Relaxed structures from a DFT study of interstitial Li in HfZrO4 (P-1)

They can include metastable forms and reference structures, such as a clean host or a free molecule. Learned potentials proposed many of the starting structures, and made any amorphous part.

A periodic cell (Hf24LiO96Zr24, charge +1), relaxed in r2SCAN:
145
Lattice="4.2063 -10.4216 -5.2528 -4.2767 -10.3946 5.2606 -6.9153 -0.0147 -10.4522" pbc="T T T"
Zr -3.622 -10.668 -14.175
O -2.523 -9.081 -12.993
O -4.331 -11.308 -12.255
O -4.306 -6.094 -12.262
Zr -0.933 -10.217 -11.994
Hf -3.147 -7.614 -11.564
Hf -3.157 -12.817 -11.549
O -4.873 -13.89 -11.257
O -4.861 -8.686 -11.265
O -6.755 -16.913 -10.565
O -6.717 -11.704 -10.56
O -1.587 -11.7 -10.587
O -6.697 -6.496 -10.559
O -6.685 -1.298 -10.564
O -2.032 -9.148 -10.372
O -3.885 -6.964 -9.658
O -3.928 -17.431 -9.594
O -3.903 -12.169 -9.646
Hf -5.771 -18.444 -9.429
Hf -5.622 -13.242 -9.362
Hf -5.611 -8.03 -9.362
Hf -0.48 -8.027 -9.402
Hf -5.599 -2.833 -9.366
Zr -2.697 -5.441 -8.952
Zr -7.878 -15.84 -8.922
Zr -2.705 -15.827 -8.939
Zr -7.832 -10.647 -8.92
Zr -2.714 -10.643 -8.944
Zr -7.821 -5.433 -8.912
O -4.445 -14.767 -8.659
O -4.445 -9.548 -8.656
O 0.686 -9.539 -8.701
O -4.428 -4.343 -8.662
O -6.28 -16.995 -7.963
O -1.13 -11.778 -7.969
O -1.109 -6.573 -7.981
O -6.257 -11.785 -7.946
O -6.243 -6.575 -7.935
O -6.224 -1.363 -7.948
O -6.75 -14.28 -7.713
O -1.636 -14.271 -7.733
O -6.75 -9.062 -7.704
O -1.618 -9.058 -7.746
O -6.729 -3.855 -7.712
O -3.45 -16.601 -7.058
O -8.561 -11.295 -6.998
O -3.434 -11.293 -7.022
O 1.698 -11.292 -7.046
O -8.541 -6.084 -6.974
O -3.414 -6.085 -7.026
Zr -0.041 -10.196 -6.766
Zr -5.17 -15.416 -6.744
Zr -5.162 -10.195 -6.734
Zr -5.142 -4.988 -6.74
Hf -7.397 -12.818 -6.304
Hf -2.265 -12.803 -6.315
Hf -7.388 -7.614 -6.292
Hf -2.247 -7.6 -6.323
Hf -2.154 -17.966 -6.174
O -3.973 -19.049 -6.084
O 1.141 -8.671 -6.063
O -9.121 -13.88 -6.007
O -3.97 -13.912 -6.027
O -9.136 -8.663 -6.024
O -3.977 -8.666 -6.025
O -3.95 -3.467 -6.034
O -0.681 -6.486 -5.351
O -5.841 -16.9 -5.339
O -0.653 -16.856 -5.287
O -5.829 -11.705 -5.33
O -0.698 -11.688 -5.346
O -5.831 -6.485 -5.311
O -6.301 -14.346 -5.104
O -1.172 -14.326 -5.112
O -6.299 -9.144 -5.086
O -1.171 -9.135 -5.119
O -6.266 -3.926 -5.098
O -1.143 -3.924 -5.122
O -3.015 -17.335 -4.387
O -8.152 -12.156 -4.401
O 2.115 -12.163 -4.434
O -3.024 -12.148 -4.42
O 2.135 -6.965 -4.438
O -3.001 -6.943 -4.418
O -2.985 -1.737 -4.426
Hf -4.734 -13.235 -4.132
Hf 0.395 -13.22 -4.143
Hf -4.714 -8.007 -4.129
Hf 0.405 -8.027 -4.149
Hf -4.698 -2.81 -4.135
Zr -1.818 -15.798 -3.668
Zr -6.949 -10.674 -3.706
Zr -1.831 -10.629 -3.708
Zr -1.8 -5.427 -3.708
O -3.564 -14.73 -3.411
O 1.561 -14.745 -3.434
O -8.7 -9.507 -3.421
O -3.586 -9.534 -3.412
O 1.569 -9.546 -3.446
O -3.526 -4.317 -3.424
Li -7.802 -8.044 -2.791
O -0.252 -16.97 -2.706
O -5.373 -11.751 -2.717
O -0.252 -11.762 -2.729
O -0.217 -6.564 -2.733
O -5.319 -6.542 -2.681
O -0.756 -19.465 -2.499
O -0.735 -14.25 -2.485
O -5.877 -14.245 -2.48
O -0.735 -9.053 -2.497
O -5.94 -8.992 -2.471
O -0.706 -3.847 -2.5
O -2.562 -16.467 -1.772
O -7.687 -11.278 -1.781
O -2.553 -11.271 -1.779
O -2.511 -6.066 -1.779
Zr -4.302 -15.381 -1.497
Zr 0.85 -15.389 -1.512
Zr -4.275 -10.175 -1.5
Zr 0.854 -10.187 -1.521
Zr -4.23 -4.956 -1.504
Zr 0.873 -4.986 -1.52
Hf -1.422 -18.003 -1.097
Hf -6.511 -12.787 -1.06
Hf -1.379 -12.789 -1.072
Hf -1.353 -7.59 -1.08
Hf -1.336 -2.387 -1.085
O -3.099 -13.863 -0.79
O -3.089 -8.648 -0.788
O -3.057 -3.444 -0.793
O -4.942 -11.667 -0.093
O -0.347 -19.557 0.096
O -0.281 -14.334 0.123
O -0.265 -9.129 0.121
O -0.251 -3.925 0.121
O -5.377 -9.105 0.156
O -2.124 -12.143 0.825
O -2.083 -6.949 0.84
Hf -3.847 -13.214 1.108
Hf -3.788 -8.011 1.147
Zr -6.07 -10.62 1.553
O -2.682 -14.729 1.815
O -2.651 -9.542 1.817
O -4.482 -11.753 2.522
Zr -3.386 -10.197 3.724

A periodic cell (Hf12LiO48Zr12, charge +1), relaxed in r2SCAN:
73
Lattice="-6.0065 5.1987 -5.2178 -6.0416 -5.2094 -5.2139 -3.3502 0.0228 10.493" pbc="T T T"
O -8.581 -0.886 -6.991
Zr -10.324 0.16 -6.701
Hf -7.404 -2.393 -6.303
Hf -7.284 2.786 -6.242
O -9.078 1.728 -5.998
O -10.967 -1.307 -5.281
O -6.337 -3.962 -5.12
O -11.399 1.259 -5.067
O -6.274 1.261 -5.071
O -8.136 -1.757 -4.379
O -8.109 3.433 -4.372
Hf -9.87 -2.816 -4.071
Hf -9.836 2.362 -4.074
Zr -6.944 -0.246 -3.666
Zr -12.089 -0.229 -3.65
O -8.668 0.855 -3.39
O -10.495 -1.358 -2.671
O -5.315 -1.399 -2.709
O -5.349 3.843 -2.685
O -5.879 -3.856 -2.465
O -5.861 1.356 -2.455
O -10.977 1.351 -2.44
Li -3.81 -2.243 -1.879
O -7.655 -0.881 -1.754
O -2.565 -0.929 -1.76
O -12.811 -0.884 -1.742
O -7.667 4.324 -1.748
Zr -14.544 0.209 -1.479
Zr -9.405 0.21 -1.463
Zr -4.289 0.304 -1.464
Hf -6.556 -2.413 -1.034
Hf -6.515 2.814 -1.036
O -8.251 -3.47 -0.752
O -8.218 1.731 -0.751
O -3.08 1.757 -0.769
O -10.065 -1.279 -0.055
O -4.899 -1.311 -0.13
O -10.537 1.282 0.178
O -5.401 1.274 0.163
O -7.249 -1.756 0.855
O -12.392 -1.712 0.875
O -7.247 3.463 0.854
Hf -9 -2.816 1.15
Hf -8.96 2.383 1.147
Zr -11.201 -0.199 1.589
Zr -6.061 -0.233 1.558
Zr -0.944 -0.229 1.554
O -7.816 -4.33 1.836
O -7.784 0.872 1.846
O -2.664 0.871 1.83
O -12.92 0.958 1.907
O -4.481 -1.357 2.534
O -9.622 -1.347 2.554
O -9.6 3.85 2.573
O -10.129 -3.843 2.781
O -10.081 1.365 2.803
O -4.97 1.361 2.774
O -6.778 -0.88 3.478
Zr -8.492 0.224 3.763
Zr -3.402 0.218 3.75
Hf -5.606 -2.388 4.19
Hf -5.595 2.823 4.189
O -7.335 -3.473 4.451
O -7.317 1.75 4.489
O -9.186 -1.275 5.159
O -4.053 -1.279 5.168
O -9.129 3.937 5.194
O -4.524 1.28 5.392
O -6.396 -1.732 6.087
Hf -8.142 -2.836 6.269
Hf -8.051 2.408 6.386
Zr -5.183 -0.223 6.795
O -6.886 0.909 7.11

A periodic cell (Hf12LiO48Zr12, charge +1), relaxed in HSE06:
73
Lattice="-6.0065 5.1987 -5.2178 -6.0416 -5.2094 -5.2139 -3.3502 0.0228 10.493" pbc="T T T"
O -8.546 -0.882 -7.042
Zr -10.252 0.206 -6.716
Hf -7.382 -2.394 -6.328
Hf -7.2 2.848 -6.159
O -9.025 1.759 -6.069
O -10.904 -1.275 -5.308
O -6.302 -3.952 -5.129
O -11.353 1.266 -5.096
O -6.217 1.271 -5.078
O -8.093 -1.742 -4.417
O -8.062 3.482 -4.377
Hf -9.822 -2.824 -4.109
Hf -9.807 2.395 -4.126
Zr -12.03 -0.222 -3.673
Zr -6.924 -0.224 -3.681
O -8.624 0.881 -3.41
O -5.333 -1.367 -2.733
O -10.458 -1.346 -2.7
O -5.301 3.848 -2.689
O -5.827 -3.862 -2.497
O -5.773 1.326 -2.472
O -10.929 1.356 -2.468
O -2.498 -0.986 -1.842
O -12.755 -0.855 -1.758
O -7.639 -0.869 -1.792
O -7.617 4.331 -1.764
Zr -14.47 0.234 -1.491
Zr -9.36 0.229 -1.492
Zr -4.209 0.191 -1.509
Hf -6.464 -2.384 -1.069
Hf -6.431 2.804 -1.057
O -8.182 -3.466 -0.774
O -8.17 1.735 -0.771
O -3.037 1.704 -0.802
O -10.017 -1.263 -0.088
O -4.881 -1.275 -0.104
O -5.349 1.262 0.141
O -10.491 1.275 0.157
O -7.197 -1.718 0.831
O -7.174 3.469 0.84
O -12.315 -1.737 0.863
Hf -8.921 -2.802 1.114
Hf -8.903 2.408 1.118
Zr -11.138 -0.241 1.539
Zr -6.017 -0.21 1.55
Zr -0.874 -0.203 1.575
O -7.741 -4.317 1.832
O -12.883 0.918 1.843
O -2.597 0.88 1.835
O -7.762 0.879 1.855
O -9.58 -1.318 2.529
O -4.448 -1.339 2.517
Li -11.996 2.378 2.46
O -9.514 3.888 2.567
O -10.061 -3.843 2.756
O -10.122 1.421 2.774
O -4.912 1.352 2.753
O -6.75 -0.848 3.478
Zr -8.461 0.243 3.739
Zr -3.33 0.229 3.729
Hf -5.57 -2.383 4.169
Hf -5.546 2.823 4.157
O -7.32 -3.432 4.44
O -7.288 1.757 4.466
O -9.15 -1.249 5.139
O -4.011 -1.258 5.152
O -9.048 3.984 5.221
O -4.453 1.284 5.361
O -6.308 -1.777 6.122
Hf -8.159 -2.793 6.281
Hf -7.979 2.393 6.4
Zr -5.087 -0.188 6.781
O -6.811 0.868 7.086

A periodic cell (Hf12LiO48Zr12, net moment 1 μB), relaxed in HSE06:
73
Lattice="-6.0065 5.1987 -5.2178 -6.0416 -5.2094 -5.2139 -3.3502 0.0228 10.493" pbc="T T T"
O -8.517 -0.848 -6.99
Zr -10.26 0.214 -6.716
Hf -7.354 -2.391 -6.283
Hf -7.349 2.823 -6.277
O -9.086 1.755 -6.033
O -10.937 -1.248 -5.296
O -6.341 -3.91 -5.099
O -11.393 1.283 -5.069
O -6.257 1.287 -5.082
O -8.122 -1.71 -4.385
O -8.084 3.471 -4.396
Hf -9.844 -2.799 -4.11
Hf -9.828 2.407 -4.109
Zr -6.934 -0.21 -3.671
Zr -12.074 -0.19 -3.631
O -8.652 0.895 -3.388
O -10.494 -1.326 -2.677
O -5.361 -1.336 -2.698
O -5.322 3.865 -2.698
O -5.813 -3.85 -2.48
O -5.832 1.366 -2.465
O -10.956 1.368 -2.448
O -7.664 -0.854 -1.773
O -2.49 -0.828 -1.773
O -7.639 4.347 -1.779
O -12.8 -0.798 -1.697
Zr -9.372 0.246 -1.484
Zr -4.237 0.238 -1.504
Hf -6.475 -2.372 -1.063
Hf -6.462 2.841 -1.052
O -8.207 -3.446 -0.798
O -8.187 1.753 -0.768
O -3.075 1.766 -0.796
O -4.901 -1.251 -0.095
O -10.034 -1.243 -0.053
O -5.377 1.288 0.14
Li -13.166 -0.161 0.174
O -10.493 1.274 0.185
O -7.222 -1.705 0.827
O -12.354 -1.668 0.862
O -7.209 3.5 0.854
Hf -8.967 -2.774 1.083
Hf -8.925 2.407 1.126
Zr -6.034 -0.2 1.548
Zr -0.907 -0.199 1.534
Zr -11.045 -0.195 1.661
O -7.804 -4.293 1.797
O -12.896 0.821 1.807
O -2.631 0.886 1.813
O -7.754 0.895 1.859
O -4.461 -1.324 2.514
O -9.601 3.816 2.544
O -10.28 -3.735 2.649
O -9.526 -1.309 2.572
O -4.938 1.377 2.738
O -10.055 1.348 2.807
O -6.753 -0.852 3.47
Zr -8.706 -4.908 3.58
Zr -3.365 0.237 3.717
Zr -8.448 0.248 3.781
Hf -5.618 -2.384 4.202
Hf -5.571 2.849 4.158
O -7.3 -3.503 4.517
O -7.292 1.777 4.474
O -4.021 -1.25 5.138
O -9.138 -1.235 5.187
O -9.094 4.003 5.189
O -4.484 1.297 5.316
O -6.349 -1.723 6.091
Hf -8.069 -2.775 6.359
Hf -8.048 2.399 6.387
Zr -5.139 -0.184 6.777
O -6.909 0.87 7.061

A periodic cell (Hf12LiO48Zr12, net moment 1 μB), relaxed in HSE06:
73
Lattice="-6.0065 5.1987 -5.2178 -6.0416 -5.2094 -5.2139 -3.3502 0.0228 10.493" pbc="T T T"
O -8.529 -0.87 -7.023
Zr -10.248 0.211 -6.729
Hf -7.372 -2.396 -6.318
Hf -7.174 2.825 -6.183
O -9.026 1.753 -6.07
O -10.901 -1.275 -5.309
O -6.306 -3.956 -5.127
O -11.351 1.265 -5.1
O -6.235 1.274 -5.053
O -8.103 -1.744 -4.408
O -8.053 3.48 -4.387
Hf -9.823 -2.823 -4.103
Hf -9.796 2.396 -4.135
Zr -12.024 -0.22 -3.672
Zr -6.916 -0.224 -3.683
O -8.625 0.881 -3.412
O -5.33 -1.368 -2.719
O -10.454 -1.339 -2.702
O -5.3 3.844 -2.687
O -5.842 -3.859 -2.496
O -5.764 1.321 -2.459
O -10.934 1.365 -2.482
O -2.488 -0.983 -1.837
O -7.639 -0.868 -1.785
O -12.74 -0.84 -1.75
O -7.614 4.328 -1.765
Zr -14.466 0.229 -1.488
Zr -9.364 0.234 -1.496
Zr -4.2 0.185 -1.502
Hf -6.466 -2.38 -1.065
Hf -6.425 2.8 -1.058
O -8.176 -3.471 -0.778
O -8.166 1.743 -0.783
O -3.038 1.708 -0.801
O -9.996 -1.258 -0.08
O -4.882 -1.273 -0.097
O -10.489 1.278 0.124
O -5.348 1.263 0.15
O -7.194 -1.726 0.833
O -7.169 3.468 0.843
O -12.301 -1.736 0.882
Hf -8.921 -2.81 1.123
Hf -8.912 2.411 1.114
Zr -11.098 -0.23 1.564
Zr -6.028 -0.21 1.575
Zr -0.871 -0.214 1.569
O -7.738 -4.323 1.83
O -12.914 0.898 1.829
O -7.786 0.87 1.821
O -2.596 0.877 1.83
Li -11.962 2.33 2.401
O -9.563 -1.376 2.549
O -4.424 -1.341 2.511
O -9.504 3.9 2.557
O -10.24 1.445 2.698
O -10.066 -3.864 2.764
O -4.903 1.362 2.756
O -6.719 -0.82 3.48
Zr -3.331 0.23 3.726
Zr -8.524 0.284 3.704
Hf -5.584 -2.366 4.156
Hf -5.555 2.823 4.184
O -7.336 -3.415 4.427
O -7.24 1.765 4.509
O -4.012 -1.254 5.15
O -9.164 -1.254 5.168
O -9.035 3.983 5.218
O -4.436 1.282 5.372
O -6.305 -1.79 6.124
Hf -8.164 -2.788 6.287
Hf -7.956 2.388 6.39
Zr -5.089 -0.194 6.788
O -6.809 0.857 7.096

A periodic cell (Hf12LiO48Zr12, charge -1), relaxed in HSE06:
73
Lattice="-6.0065 5.1987 -5.2178 -6.0416 -5.2094 -5.2139 -3.3502 0.0228 10.493" pbc="T T T"
O -8.571 -0.917 -7.061
Zr -10.262 0.223 -6.745
Hf -7.384 -2.415 -6.338
O -9.061 1.731 -6.052
O -10.927 -1.267 -5.329
O -6.329 -3.956 -5.119
O -11.38 1.271 -5.1
O -6.257 1.259 -5.113
O -8.126 -1.728 -4.431
O -8.102 3.476 -4.424
Hf -9.818 2.404 -4.151
Hf -9.841 -2.823 -4.13
Zr -12.047 -0.224 -3.668
Zr -6.947 -0.219 -3.71
O -8.652 0.883 -3.415
O -10.456 -1.353 -2.721
O -5.38 -1.361 -2.747
O -5.33 3.841 -2.704
O -5.836 -3.873 -2.5
O -5.851 1.342 -2.493
O -10.932 1.373 -2.473
O -7.682 -0.882 -1.814
O -7.667 4.301 -1.813
O -12.701 -0.824 -1.736
O -2.473 -0.821 -1.739
Zr -4.231 0.218 -1.552
Zr -14.507 0.222 -1.468
Zr -9.381 0.243 -1.499
Hf -6.486 -2.383 -1.092
Hf -6.473 2.82 -1.068
O -8.17 -3.504 -0.785
O -8.208 1.721 -0.772
O -3.07 1.74 -0.81
O -10.033 -1.262 -0.102
O -4.916 -1.27 -0.139
O -5.381 1.278 0.114
O -10.595 1.298 0.193
O -7.238 -1.711 0.786
O -7.208 3.521 0.801
O -12.344 -1.779 0.855
Hf -8.941 -2.856 1.104
Hf -8.981 2.457 1.132
Zr -11.141 -0.328 1.538
Zr -6.073 -0.2 1.509
Zr -0.91 -0.247 1.528
Li -11.57 2.176 1.702
O -7.731 -4.3 1.838
O -12.878 0.904 1.829
O -7.781 0.907 1.83
O -2.617 0.893 1.816
O -9.581 -1.368 2.512
O -4.49 -1.319 2.469
O -10.135 1.283 2.748
O -4.946 1.355 2.724
O -9.266 3.898 2.653
O -10.067 -3.833 2.751
O -6.799 -0.861 3.399
Zr -3.371 0.232 3.711
Zr -8.504 0.263 3.712
Hf -5.629 -2.351 4.118
Hf -5.564 2.806 4.152
Hf -10.638 2.857 4.156
O -7.336 -3.435 4.433
O -7.289 1.745 4.455
O -9.196 -1.259 5.119
O -4.019 -1.274 5.081
O -9.1 3.952 5.215
O -4.443 1.271 5.331
O -6.454 -1.713 5.997
Hf -8.153 -2.791 6.293
Hf -8.035 2.363 6.369
Zr -5.063 -0.326 6.861
O -6.888 0.839 7.07

A periodic cell (Hf12LiO48Zr12, charge +1), relaxed in DD-RSH-CAM:
73
Lattice="-6.0065 5.1987 -5.2178 -6.0416 -5.2094 -5.2139 -3.3502 0.0228 10.493" pbc="T T T"
O -8.564 -0.906 -7.067
Zr -10.247 0.205 -6.717
Hf -7.387 -2.394 -6.329
Hf -7.204 2.845 -6.16
O -9.015 1.739 -6.049
O -10.917 -1.277 -5.318
O -6.29 -3.948 -5.12
O -11.34 1.267 -5.087
O -6.206 1.276 -5.069
O -8.109 -1.718 -4.441
O -8.076 3.506 -4.402
Hf -9.818 -2.824 -4.108
Hf -9.803 2.395 -4.125
Zr -12.036 -0.222 -3.673
Zr -6.93 -0.224 -3.683
O -8.607 0.906 -3.386
O -5.35 -1.364 -2.743
O -10.474 -1.343 -2.709
O -5.317 3.851 -2.698
O -5.812 -3.867 -2.491
O -5.756 1.323 -2.462
O -10.913 1.352 -2.459
O -2.512 -1.011 -1.864
O -12.773 -0.88 -1.783
O -7.656 -0.893 -1.817
O -7.634 4.307 -1.789
Zr -14.464 0.235 -1.493
Zr -9.354 0.229 -1.492
Zr -4.202 0.191 -1.507
Hf -6.469 -2.384 -1.071
Hf -6.436 2.805 -1.058
O -8.167 -3.489 -0.75
O -3.023 1.681 -0.778
O -8.155 1.711 -0.747
O -10.029 -1.265 -0.097
O -4.894 -1.278 -0.114
O -10.479 1.277 0.168
O -5.338 1.264 0.152
O -12.33 -1.714 0.838
O -7.211 -1.695 0.807
O -7.189 3.493 0.815
Hf -8.916 -2.802 1.114
Hf -8.898 2.408 1.119
Zr -11.144 -0.242 1.538
Zr -6.023 -0.21 1.55
Zr -0.88 -0.202 1.575
O -7.723 -4.292 1.857
O -12.867 0.942 1.866
O -7.746 0.903 1.88
O -2.58 0.905 1.86
O -9.596 -1.314 2.52
O -4.464 -1.337 2.507
Li -11.993 2.38 2.459
O -9.529 3.893 2.559
O -10.045 -3.845 2.765
O -4.896 1.349 2.762
O -10.105 1.417 2.784
O -6.767 -0.873 3.455
Zr -8.455 0.243 3.741
Zr -3.324 0.231 3.73
Hf -5.574 -2.383 4.169
Hf -5.551 2.823 4.157
O -7.306 -3.457 4.465
O -7.272 1.732 4.491
O -9.161 -1.254 5.13
O -4.023 -1.259 5.143
O -9.061 3.981 5.212
O -4.44 1.286 5.372
O -6.317 -1.758 6.102
Hf -8.155 -2.791 6.281
Hf -7.973 2.393 6.401
Zr -5.092 -0.189 6.782
O -6.792 0.891 7.113

A periodic cell (Hf12LiO48Zr12, net moment 1 μB), relaxed in DD-RSH-CAM:
73
Lattice="-6.0065 5.1987 -5.2178 -6.0416 -5.2094 -5.2139 -3.3502 0.0228 10.493" pbc="T T T"
O -8.53 -0.875 -7.016
Zr -10.254 0.213 -6.715
Hf -7.355 -2.399 -6.285
Hf -7.355 2.823 -6.279
O -9.072 1.73 -6.01
O -10.948 -1.252 -5.306
O -6.331 -3.906 -5.086
O -11.38 1.285 -5.059
O -6.247 1.288 -5.075
O -8.134 -1.69 -4.411
O -8.1 3.495 -4.42
Hf -9.838 -2.799 -4.11
Hf -9.824 2.407 -4.108
Zr -6.941 -0.211 -3.675
Zr -12.075 -0.188 -3.631
O -8.635 0.917 -3.364
O -10.504 -1.324 -2.685
O -5.378 -1.333 -2.707
O -5.337 3.869 -2.706
O -5.799 -3.853 -2.471
O -5.818 1.365 -2.458
O -10.939 1.366 -2.437
O -7.679 -0.876 -1.798
O -2.513 -0.853 -1.8
O -7.655 4.325 -1.801
O -12.799 -0.813 -1.714
Zr -9.365 0.246 -1.481
Zr -4.236 0.237 -1.501
Hf -6.479 -2.373 -1.063
Hf -6.467 2.841 -1.052
O -8.194 -3.466 -0.775
O -3.062 1.741 -0.775
O -8.173 1.732 -0.744
O -4.914 -1.254 -0.103
O -10.044 -1.246 -0.058
O -5.366 1.29 0.149
Li -13.168 -0.155 0.173
O -10.477 1.277 0.195
O -7.235 -1.681 0.804
O -12.369 -1.643 0.84
O -7.22 3.521 0.836
Hf -8.962 -2.775 1.084
Hf -8.919 2.409 1.127
Zr -6.038 -0.199 1.547
Zr -0.913 -0.2 1.533
Zr -11.048 -0.195 1.66
O -7.784 -4.27 1.818
O -12.886 0.836 1.825
O -2.615 0.908 1.837
O -7.737 0.92 1.884
O -4.474 -1.32 2.505
O -9.63 3.825 2.528
O -9.538 -1.307 2.565
O -10.273 -3.75 2.65
O -4.923 1.375 2.746
O -10.042 1.343 2.814
O -6.768 -0.873 3.446
Zr -8.693 -4.913 3.586
Zr -3.36 0.239 3.718
Zr -8.443 0.246 3.782
Hf -5.619 -2.382 4.203
Hf -5.571 2.848 4.158
O -7.277 -3.517 4.545
O -7.278 1.756 4.496
O -4.035 -1.248 5.133
O -9.148 -1.239 5.178
O -9.113 3.993 5.185
O -4.472 1.298 5.323
O -6.363 -1.697 6.07
Hf -8.066 -2.775 6.36
Hf -8.048 2.401 6.386
Zr -5.154 -0.178 6.772
O -6.898 0.893 7.083

A periodic cell (Hf12LiO48Zr12, net moment 1 μB), relaxed in DD-RSH-CAM:
73
Lattice="-6.0065 5.1987 -5.2178 -6.0416 -5.2094 -5.2139 -3.3502 0.0228 10.493" pbc="T T T"
O -8.55 -0.893 -7.05
Zr -10.247 0.211 -6.728
Hf -7.379 -2.396 -6.32
Hf -7.172 2.815 -6.186
O -9.018 1.734 -6.054
O -10.914 -1.276 -5.318
O -6.295 -3.952 -5.119
O -11.338 1.266 -5.092
O -6.227 1.28 -5.038
O -8.122 -1.719 -4.432
O -8.063 3.5 -4.412
Hf -9.82 -2.823 -4.102
Hf -9.79 2.398 -4.137
Zr -12.029 -0.221 -3.671
Zr -6.922 -0.225 -3.684
O -8.61 0.904 -3.39
O -5.346 -1.364 -2.727
O -10.467 -1.336 -2.71
O -5.316 3.849 -2.694
O -5.83 -3.863 -2.491
O -10.919 1.362 -2.475
O -5.747 1.317 -2.449
O -2.498 -1.011 -1.859
O -12.757 -0.866 -1.775
O -7.656 -0.89 -1.808
O -7.629 4.306 -1.789
Zr -14.462 0.229 -1.487
Zr -9.359 0.236 -1.496
Zr -4.192 0.183 -1.499
Hf -6.47 -2.38 -1.067
Hf -6.429 2.8 -1.058
O -8.162 -3.491 -0.755
O -8.154 1.722 -0.761
O -3.024 1.685 -0.775
O -10.01 -1.258 -0.086
O -4.892 -1.278 -0.108
O -10.477 1.278 0.132
O -5.336 1.266 0.161
O -7.206 -1.706 0.812
O -7.184 3.492 0.819
O -12.315 -1.709 0.862
Hf -8.915 -2.807 1.125
Hf -8.908 2.409 1.117
Zr -11.113 -0.228 1.556
Zr -6.031 -0.211 1.574
Zr -0.876 -0.215 1.567
O -7.771 0.89 1.837
O -7.722 -4.299 1.854
O -12.901 0.923 1.85
O -2.58 0.899 1.855
Li -11.961 2.336 2.397
O -9.594 -1.366 2.532
O -4.434 -1.338 2.501
O -9.516 3.905 2.551
O -10.246 1.433 2.69
O -10.05 -3.865 2.772
O -4.888 1.359 2.766
O -6.722 -0.842 3.457
Zr -3.324 0.231 3.728
Zr -8.517 0.29 3.707
Hf -5.585 -2.367 4.156
Hf -5.558 2.822 4.185
O -7.322 -3.438 4.45
O -7.214 1.746 4.543
O -4.022 -1.255 5.142
O -9.18 -1.263 5.166
O -9.045 3.979 5.21
O -4.42 1.284 5.383
O -6.311 -1.777 6.11
Hf -8.163 -2.784 6.285
Hf -7.951 2.389 6.395
Zr -5.09 -0.196 6.79
O -6.788 0.881 7.125

A periodic cell (Hf12LiO48Zr12, charge -1), relaxed in DD-RSH-CAM:
73
Lattice="-6.0065 5.1987 -5.2178 -6.0416 -5.2094 -5.2139 -3.3502 0.0228 10.493" pbc="T T T"
O -8.579 -0.931 -7.078
Zr -10.256 0.221 -6.744
Hf -7.387 -2.417 -6.338
O -9.053 1.716 -6.037
O -10.938 -1.267 -5.336
O -6.316 -3.954 -5.112
O -11.369 1.272 -5.094
O -6.247 1.257 -5.111
O -8.133 -1.716 -4.446
O -8.113 3.49 -4.438
Hf -9.813 2.403 -4.153
Hf -9.837 -2.82 -4.13
Zr -12.054 -0.223 -3.671
Zr -6.951 -0.217 -3.714
O -8.641 0.896 -3.397
O -5.396 -1.358 -2.753
O -10.47 -1.351 -2.729
O -5.344 3.846 -2.712
O -5.822 -3.874 -2.495
O -5.843 1.343 -2.486
O -10.919 1.369 -2.464
O -7.691 -0.893 -1.83
O -12.711 -0.839 -1.753
O -2.484 -0.824 -1.75
O -7.678 4.29 -1.831
Zr -4.23 0.222 -1.551
Zr -14.502 0.217 -1.468
Zr -9.375 0.241 -1.499
Hf -6.489 -2.384 -1.092
Hf -6.479 2.821 -1.066
O -8.161 -3.516 -0.771
O -8.205 1.709 -0.756
O -3.065 1.729 -0.796
O -10.046 -1.26 -0.106
O -4.927 -1.271 -0.147
O -5.373 1.28 0.124
O -10.589 1.3 0.204
O -12.353 -1.766 0.838
O -7.246 -1.696 0.772
O -7.215 3.534 0.788
Hf -8.934 -2.858 1.106
Hf -8.979 2.462 1.136
Zr -11.149 -0.329 1.537
Zr -6.076 -0.199 1.511
Zr -0.915 -0.248 1.524
Li -11.566 2.175 1.676
O -12.867 0.916 1.846
O -2.608 0.906 1.832
O -7.717 -4.285 1.856
O -7.771 0.918 1.851
O -9.599 -1.366 2.502
O -4.502 -1.32 2.463
O -9.276 3.912 2.645
O -4.932 1.351 2.731
O -10.048 -3.836 2.761
O -10.116 1.277 2.754
O -6.808 -0.875 3.385
Zr -3.366 0.232 3.714
Zr -8.497 0.257 3.717
Hf -5.632 -2.354 4.118
Hf -10.647 2.858 4.149
Hf -5.567 2.804 4.151
O -7.327 -3.451 4.45
O -7.284 1.731 4.468
O -9.202 -1.266 5.114
O -4.03 -1.274 5.076
O -9.114 3.949 5.21
O -4.427 1.278 5.333
O -6.452 -1.713 5.989
Hf -8.148 -2.79 6.295
Hf -8.036 2.364 6.367
Zr -5.069 -0.325 6.862
O -6.887 0.851 7.085
